Relaxed crystal structures

KCoO2 (P4/nmm), relaxed in r2SCAN:
{"group": "P4/nmm", "origin": 2, "cell": {"a": 3.787, "c": 7.902}, "sites": [["K", "2c", 0.25, 0.25, 0.658], ["Co", "2c", 0.25, 0.25, 0.0907], ["O", "2a", 0.75, 0.25, 0], ["O", "2c", 0.25, 0.25, 0.3099]]}

Li2CoO2 (P-4m2), relaxed in r2SCAN:
{"group": "P-4m2", "cell": {"a": 3.222, "c": 9.071}, "sites": [["O", "1a", 0, 0, 0], ["Co", "2g", 0, 0.5, 0.1207], ["O", "2f", 0.5, 0.5, 0.2535], ["Li", "2g", 0, 0.5, 0.3915], ["Li", "2g", 0, 0.5, 0.6467], ["O", "1d", 0, 0, 0.5]]}

CoVO4 (Fmm2), relaxed in r2SCAN:
{"group": "Fmm2", "cell": {"a": 18.327, "b": 5.322, "c": 5.318}, "sites": [["O", "4a", 0, 0, 0], ["O", "4a", 0, 0, 0.4987], ["Co", "8c", 0, 0.2507, 0.2493], ["O", "16e", 0.1034, 0.2514, 0.2502], ["V", "8d", 0.131, 0, 0.0188], ["O", "8d", 0.2156, 0, 0.0199]]}

KCoSi2O6 (C2), relaxed in r2SCAN:
{"group": "C2", "cell": {"a": 9.183, "b": 5.407, "c": 12.412, "beta": 90.42}, "sites": [["K", "4c", 0.1793, 0, 0.4371], ["Co", "4c", 0.0188, 0.5212, 0.3622], ["Si", "4c", 0.1424, 0.0153, 0.7132], ["Si", "4c", 0.1677, 0.1113, 0.9603], ["O", "2a", 0, 0.1048, 0], ["O", "2b", 0, 0.6385, 0.5], ["O", "4c", 0.0236, 0.7945, 0.7176], ["O", "4c", 0.0838, 0.2289, 0.6306], ["O", "4c", 0.1689, 0.1356, 0.8307], ["O", "4c", 0.2087, 0.4172, 0.3413], ["O", "4c", 0.2498, 0.3558, 0.0067]]}

KGaSi2O6 (C2), relaxed in r2SCAN:
{"group": "C2", "cell": {"a": 9.211, "b": 5.349, "c": 12.478, "beta": 89.78}, "sites": [["K", "4c", 0.1767, 0, 0.4374], ["Ga", "4c", 0.0157, 0.5188, 0.3627], ["Si", "4c", 0.1463, 0.011, 0.715], ["Si", "4c", 0.1675, 0.1014, 0.9603], ["O", "2a", 0, 0.0919, 0], ["O", "2b", 0, 0.6397, 0.5], ["O", "4c", 0.033, 0.7813, 0.7212], ["O", "4c", 0.0883, 0.2286, 0.6337], ["O", "4c", 0.1701, 0.1344, 0.8317], ["O", "4c", 0.2027, 0.4188, 0.3392], ["O", "4c", 0.2497, 0.3431, 0.0098]]}

K2Co2W2O9 (I4/mmm), relaxed in r2SCAN:
{"group": "I4/mmm", "cell": {"a": 3.857, "c": 25.52}, "sites": [["O", "2a", 0, 0, 0], ["W", "4e", 0, 0, 0.0743], ["O", "8g", 0, 0.5, 0.0751], ["O", "4e", 0, 0, 0.1489], ["K", "4e", 0.5, 0.5, 0.1541], ["Co", "4e", 0, 0, 0.2251], ["O", "4d", 0, 0.5, 0.25]]}

KW2O6 (P4/mmm), relaxed in PBEsol:
{"group": "P4/mmm", "cell": {"a": 3.854, "c": 7.727}, "sites": [["K", "1a", 0, 0, 0], ["W", "2h", 0.5, 0.5, 0.2568], ["O", "1c", 0.5, 0.5, 0], ["O", "1d", 0.5, 0.5, 0.5], ["O", "4i", 0, 0.5, 0.2515]]}
